Relaxed structures from a DFT study of self-trapped holes (a peroxide at charge +2) in amorphous In-Ga-Zn oxide (In:Ga:Zn = 2:1:3)

They can include metastable forms and reference structures, such as a clean host or a free molecule. Learned potentials proposed many of the starting structures, and made any amorphous part.

A periodic cell (Ga12In24O90Zn36, charge +2), relaxed in r2SCAN:
162
Lattice="12.6329 0 0 0 12.6329 0 0 0 12.6329" pbc="T T T"
In 5.426 2.943 0.01
Zn 8.5 9.492 0.029
In 6.444 12.111 0.019
Ga 8.904 4.581 0.111
Zn 10.949 7.168 0.337
Zn 11.476 9.995 0.35
In 1.829 8.429 0.383
O 3.45 2.164 0.492
Ga 0.684 5.151 0.499
Zn 4.222 5.75 0.475
O 8.532 11.381 0.514
Zn 1.453 1.875 0.57
O 1.655 10.806 0.696
Zn 10.787 0.761 0.817
O 12.13 2.063 0.799
O 2.245 6.197 0.807
O 5.503 7.109 0.959
O 5.655 10.326 1.019
O 12.463 8.445 1.129
O 6.271 1.115 1.32
Zn 3.635 10.806 1.334
O 11.288 11.576 1.395
O 9.444 3.909 1.744
O 5.017 4.247 1.703
In 7.955 2.295 1.837
O 8.066 8.864 1.895
In 8.209 6.839 1.989
O 2.951 8.989 2.087
Zn 0.544 11.812 2.121
O 0.169 4.566 2.179
O 10.355 6.537 2.19
Ga 9.276 11.658 2.2
O 9.455 0.914 2.305
O 1.478 0.913 2.418
Zn 3.725 2.82 2.374
Zn 4.533 7.961 2.395
Ga 6.692 9.901 2.511
Zn 2.145 5.671 2.831
Zn 11.819 7.735 2.861
O 7.316 11.56 3.024
Zn 0.675 2.681 3.069
O 3.99 11.621 3.103
Zn 5.741 0.205 3.153
In 10.929 4.604 3.202
Ga 5.444 5.189 3.248
O 7.213 5.747 3.38
O 4.028 6.367 3.376
O 2.494 3.877 3.499
Zn 1.595 9.022 3.535
O 1.03 7.125 3.584
O 4.534 1.647 3.667
O 5.53 9.084 3.714
O 0.833 10.768 3.736
O 7.615 2.407 3.873
O 9.827 11.193 3.87
O 11.594 2.328 4.028
In 2.796 0.51 4.101
In 9.618 1.781 4.361
O 11.3 8.616 4.403
In 4.061 10.343 4.768
In 11.644 10.649 4.767
O 9.652 4.053 4.894
O 5.516 4.347 4.896
O 1.613 2.032 4.986
In 7.635 4.27 5.028
O 11.984 5.256 5.014
In 8.007 11.463 5.068
Zn 3.663 7.013 5.162
Zn 5.654 2.087 5.324
Ga 0.702 6.404 5.276
O 2.715 8.773 5.266
O 7.99 9.392 5.324
O 6.119 12.527 5.334
Ga 2.601 3.633 5.449
Zn 9.684 8.572 5.405
Zn 6.372 8.529 5.505
O 2.41 5.614 5.756
O 9.23 0.375 5.874
In 12.513 1.627 5.929
O 3.148 11.961 5.895
O 12.212 12.237 6.114
O 3.986 2.626 6.219
O 5.229 7.207 6.27
O 5.158 9.916 6.534
O 7.167 2.586 6.614
In 10.653 4.947 6.628
Zn 5.44 5.304 6.634
O 10.658 10.023 6.639
O 10.013 7.034 6.705
O 0.499 7.505 6.708
O 7.441 5.467 6.876
O 11.558 3.001 7.037
Ga 1.92 8.646 6.984
Zn 1.444 11.819 6.993
In 5.13 11.925 7.141
Zn 10.569 11.821 7.281
Zn 8.104 0.978 7.387
O 1.845 3.74 7.381
Zn 11.466 8.356 7.36
Zn 8.386 7.061 7.729
O 1.164 10.096 7.721
O 1.332 0.883 7.904
Zn 2.667 5.5 7.9
In 3.133 2.074 7.99
In 5.052 8.353 8.134
O 7.021 12.094 8.14
O 3.029 7.746 8.174
In 7.428 3.854 8.282
O 9.505 4.016 8.287
O 4.534 4.742 8.251
Zn 0.254 3.716 8.403
O 9.867 0.479 8.522
Zn 10.465 2.299 8.51
O 7.129 8.309 8.51
O 4.629 0.616 8.695
O 11.858 5.339 8.779
O 11.876 8.368 9.262
O 5.074 10.175 9.344
O 7.617 2.033 9.371
In 7.239 10.253 9.473
Ga 6.321 0.685 9.611
Zn 0.728 9.667 9.598
Zn 0.606 0.867 9.684
O 12.076 2.447 9.715
Zn 10.117 5.237 9.713
O 9.244 6.953 9.67
O 9.297 10.325 9.73
O 2.127 5.729 9.832
Ga 5.093 5.233 9.922
O 2.804 2.448 9.97
O 6.934 4.998 10.002
In 0.188 6.636 10.094
O 5.07 7.082 10.074
Zn 10.186 8.677 10.148
O 2.22 10.942 10.212
O 11.813 11.975 10.233
Zn 3.092 7.503 10.287
In 9.62 12.211 10.457
In 7.38 7.011 10.611
Ga 3.904 10.428 10.721
O 7.286 12.072 10.736
Zn 2.499 4.099 10.841
Zn 8.486 2.422 11.031
O 1.329 8.195 10.969
O 12.28 10.835 11.092
In 3.54 0.998 11.228
O 5.583 1.464 11.189
O 9.875 4.015 11.263
O 7.13 8.95 11.373
O 1.411 0.674 11.543
O 4.393 4.562 11.519
O 9.89 1.227 11.696
In 11.67 2.947 11.657
Ga 1.316 11.504 11.709
O 3.714 8.897 11.779
O 12.05 5.919 11.999
O 4.264 11.775 11.982
O 1.08 3.696 12.087
O 10.222 8.763 12.145
Zn 5.525 8.657 12.441
O 7.539 3.263 12.58
O 8.352 6.301 12.582

A periodic cell (Ga12In24O90Zn36, charge +2), relaxed in HSE06:
162
Lattice="12.6329 0 0 0 12.6329 0 0 0 12.6329" pbc="T T T"
In 5.427 2.944 0.01
Zn 8.497 9.477 0.04
In 6.45 12.1 0.022
Ga 8.902 4.571 0.114
Zn 10.974 7.179 0.345
Zn 11.491 9.996 0.346
In 1.83 8.42 0.384
O 3.456 2.178 0.489
Ga 0.685 5.14 0.515
Zn 4.223 5.74 0.478
O 8.505 11.359 0.541
Zn 1.448 1.863 0.558
O 12.122 2.038 0.742
O 1.657 10.813 0.695
Zn 10.767 0.752 0.77
O 2.239 6.184 0.826
O 5.475 7.115 0.967
O 5.644 10.332 1.019
O 12.475 8.448 1.138
O 6.279 1.109 1.305
Zn 3.628 10.795 1.348
O 11.274 11.579 1.388
O 9.44 3.904 1.743
O 5.022 4.243 1.708
In 7.955 2.288 1.83
O 8.036 8.841 1.901
In 8.216 6.83 1.989
O 2.938 8.977 2.081
Zn 0.54 11.816 2.125
O 0.143 4.539 2.177
O 10.351 6.531 2.185
Ga 9.289 11.663 2.193
O 9.451 0.916 2.286
O 1.477 0.926 2.426
Zn 3.727 2.828 2.379
Zn 4.526 7.963 2.413
Ga 6.685 9.907 2.505
Zn 2.163 5.677 2.846
Zn 11.814 7.724 2.871
O 7.302 11.557 3.032
Zn 5.732 0.204 3.15
Zn 0.67 2.684 3.092
O 3.972 11.623 3.116
In 10.914 4.61 3.194
Ga 5.456 5.19 3.247
O 7.223 5.737 3.367
O 4.043 6.365 3.395
O 2.486 3.876 3.51
Zn 1.591 9.017 3.537
O 1.023 7.116 3.597
O 4.53 1.645 3.669
O 5.518 9.11 3.715
O 0.799 10.751 3.727
O 7.637 2.41 3.857
O 9.823 11.206 3.865
O 11.582 2.307 4.043
In 2.799 0.526 4.103
In 9.615 1.768 4.338
O 11.267 8.627 4.386
In 4.048 10.357 4.776
In 11.628 10.642 4.758
O 9.649 4.06 4.877
O 5.534 4.349 4.893
O 1.605 2.032 4.995
In 7.639 4.256 5.02
O 11.967 5.268 5.01
In 8.004 11.468 5.051
Zn 3.662 7.015 5.18
Zn 5.639 2.098 5.338
Ga 0.698 6.396 5.284
O 2.719 8.781 5.266
O 6.129 12.537 5.347
Zn 9.679 8.579 5.432
O 7.989 9.418 5.352
Ga 2.594 3.63 5.461
Zn 6.357 8.57 5.504
O 2.403 5.611 5.76
O 9.217 0.377 5.851
In 12.503 1.628 5.92
O 3.141 11.972 5.878
O 12.209 12.246 6.091
O 3.971 2.624 6.229
O 5.235 7.224 6.278
O 5.134 9.934 6.539
O 7.173 2.598 6.608
In 10.635 4.941 6.605
Zn 5.469 5.323 6.63
O 10.679 10.02 6.637
O 10.017 7.027 6.719
O 0.511 7.512 6.7
O 7.46 5.453 6.868
O 11.567 3.01 7.025
Ga 1.928 8.649 6.984
Zn 1.44 11.816 6.982
In 5.149 11.931 7.135
Zn 10.569 11.833 7.242
Zn 8.091 0.971 7.371
O 1.851 3.733 7.385
Zn 11.479 8.346 7.372
Zn 8.385 7.051 7.745
O 1.17 10.094 7.721
O 1.335 0.872 7.912
Zn 2.683 5.483 7.912
In 3.12 2.054 7.988
In 5.061 8.36 8.139
O 4.551 4.768 8.245
O 3.044 7.769 8.177
O 7.022 12.091 8.152
In 7.449 3.85 8.274
O 9.518 4.022 8.274
Zn 0.249 3.726 8.396
O 9.87 0.484 8.497
Zn 10.482 2.303 8.503
O 7.127 8.321 8.504
O 4.64 0.618 8.667
O 11.873 5.341 8.819
O 11.882 8.356 9.281
O 7.614 2.036 9.361
O 5.086 10.161 9.357
In 7.233 10.248 9.487
Ga 6.317 0.687 9.608
Zn 0.734 9.659 9.6
Zn 0.609 0.866 9.693
O 12.08 2.445 9.717
Zn 10.119 5.239 9.71
O 9.233 6.952 9.684
O 9.28 10.326 9.748
O 2.135 5.731 9.835
Ga 5.106 5.236 9.917
O 2.824 2.445 9.963
O 6.943 5.005 9.977
In 0.203 6.631 10.114
O 5.086 7.079 10.08
Zn 10.186 8.679 10.158
O 2.228 10.922 10.214
Zn 3.102 7.507 10.282
O 11.812 11.979 10.283
In 9.615 12.217 10.41
In 7.379 7.005 10.617
Ga 3.913 10.433 10.723
O 7.267 12.073 10.741
Zn 2.512 4.094 10.845
Zn 8.466 2.416 11.036
O 1.335 8.183 10.984
O 12.293 10.858 11.09
In 3.554 1.015 11.238
O 5.58 1.496 11.17
O 9.88 4.012 11.273
O 7.131 8.93 11.377
O 1.444 0.662 11.534
O 4.41 4.563 11.515
In 11.678 2.967 11.641
O 9.854 1.202 11.665
Ga 1.339 11.499 11.704
O 3.712 8.905 11.777
O 12.067 5.923 12.013
O 4.277 11.791 11.959
O 1.078 3.703 12.085
O 10.225 8.763 12.156
Zn 5.52 8.652 12.442
O 7.534 3.259 12.59
O 8.325 6.279 12.595

A periodic cell (Ga12In24O90Zn36, charge +1, net moment 1 μB), relaxed in HSE06:
162
Lattice="12.6329 0 0 0 12.6329 0 0 0 12.6329" pbc="T T T"
Ga 8.911 4.443 0.081
Zn 8.522 9.439 0.076
In 6.461 11.993 0.098
Zn 11.017 7.105 0.377
In 1.816 8.425 0.378
Zn 11.481 9.928 0.378
O 3.485 2.156 0.494
Ga 0.709 5.085 0.548
Zn 4.238 5.706 0.465
Zn 1.498 1.803 0.577
O 8.485 11.297 0.623
O 1.608 10.785 0.655
Zn 10.816 0.639 0.816
O 2.257 6.138 0.841
O 12.135 1.995 0.861
O 5.482 7.094 0.922
O 5.644 10.262 1.052
O 12.476 8.395 1.181
O 6.274 1.07 1.277
Zn 3.589 10.815 1.289
O 11.235 11.488 1.531
O 5.15 4.227 1.659
O 9.4 3.871 1.769
In 7.941 2.243 1.866
O 8.047 8.762 1.933
In 8.23 6.741 1.967
O 2.945 8.974 2.061
Zn 0.562 11.695 2.13
O 0.152 4.445 2.204
O 10.364 6.468 2.204
O 9.452 0.883 2.305
Zn 3.806 2.836 2.341
Ga 9.3 11.622 2.253
O 1.463 0.824 2.395
Zn 4.562 7.992 2.361
Ga 6.716 9.857 2.525
Zn 2.238 5.717 2.843
Zn 0.393 2.467 2.871
Zn 11.801 7.685 2.903
Zn 5.716 0.145 3.128
O 7.287 11.519 3.07
O 3.961 11.624 3.064
In 10.912 4.574 3.234
Ga 5.456 5.162 3.254
O 7.234 5.707 3.385
O 4.13 6.426 3.386
O 2.818 4.022 3.486
Zn 1.614 8.961 3.525
O 4.583 1.632 3.628
O 1.023 7.083 3.589
O 5.524 9.104 3.736
O 0.821 10.679 3.75
O 7.623 2.383 3.897
O 9.79 11.196 3.946
In 2.818 0.584 4.061
O 11.514 2.328 4.077
In 9.589 1.737 4.395
O 11.232 8.618 4.387
In 4.031 10.365 4.736
In 11.64 10.628 4.746
O 1.586 2.18 4.772
O 9.637 4.066 4.924
O 5.552 4.369 4.927
O 11.945 5.302 5.027
In 7.638 4.259 5.061
In 7.974 11.464 5.106
Zn 3.732 7.011 5.177
O 2.757 8.748 5.234
Zn 5.697 2.051 5.325
Ga 2.674 3.677 5.343
Ga 0.716 6.384 5.287
O 7.973 9.422 5.435
O 6.118 12.535 5.354
Zn 6.336 8.576 5.531
Zn 9.67 8.605 5.46
O 2.43 5.637 5.732
O 3.154 12.003 5.79
O 9.191 0.367 5.911
In 0.012 1.718 5.945
O 12.231 12.322 5.977
O 3.981 2.599 6.13
O 5.262 7.214 6.343
O 5.089 9.929 6.538
In 10.628 4.967 6.634
O 10.732 10.051 6.642
O 7.191 2.585 6.653
Zn 5.495 5.312 6.683
O 0.525 7.52 6.692
O 10.01 7.053 6.754
O 7.479 5.441 6.937
Zn 1.451 11.859 6.866
O 11.62 3.067 7.025
Ga 1.975 8.626 6.956
In 5.149 11.915 7.133
Zn 10.634 11.916 7.149
O 1.887 3.778 7.353
Zn 11.49 8.347 7.37
Zn 8.13 0.949 7.495
O 1.287 10.134 7.594
O 1.408 0.994 7.661
Zn 8.383 7.064 7.792
In 3.213 2.157 7.944
Zn 2.702 5.523 7.895
O 3.058 7.716 8.159
In 5.074 8.385 8.189
O 7.016 12.055 8.167
In 7.487 3.813 8.332
O 9.552 4.002 8.309
O 4.546 4.675 8.262
Zn 0.295 3.827 8.388
O 9.954 0.494 8.503
Zn 10.575 2.307 8.497
O 4.637 0.648 8.593
O 7.149 8.359 8.568
O 11.873 5.41 8.82
O 11.906 8.451 9.282
O 12.328 11.932 9.332
O 7.646 1.966 9.389
Zn 0.558 9.955 9.408
O 5.037 10.163 9.395
Zn 0.848 1.027 9.547
Ga 6.266 0.674 9.627
In 7.269 10.311 9.561
O 12.171 2.497 9.699
O 9.259 6.911 9.718
Zn 10.157 5.19 9.769
O 2.122 5.68 9.825
O 9.334 10.343 9.846
O 2.638 2.325 9.917
Ga 5.096 5.212 9.922
O 6.933 4.992 9.999
In 0.214 6.68 10.126
O 5.068 7.054 10.075
Zn 10.191 8.648 10.199
Zn 3.084 7.493 10.29
O 2.118 10.899 10.275
In 10.382 12.028 10.302
In 7.398 6.977 10.648
Ga 3.828 10.434 10.744
Zn 2.489 4.034 10.82
O 7.011 12.035 10.789
O 5.418 1.642 11.01
Zn 8.641 2.138 11.022
O 1.356 8.133 11.018
In 3.492 0.975 11.279
O 9.953 3.891 11.285
O 7.16 8.903 11.4
O 11.988 10.973 11.392
O 4.377 4.521 11.498
O 1.371 0.659 11.554
O 10.164 1.044 11.581
In 11.756 2.841 11.664
Ga 1.097 11.493 11.69
O 3.711 8.898 11.784
O 12.106 5.871 12.025
O 4.215 11.771 12.019
O 1.111 3.63 12.133
O 10.206 8.65 12.198
Zn 5.517 8.638 12.406
O 7.627 3.058 12.522
In 5.481 2.912 12.598
O 8.299 6.146 12.587
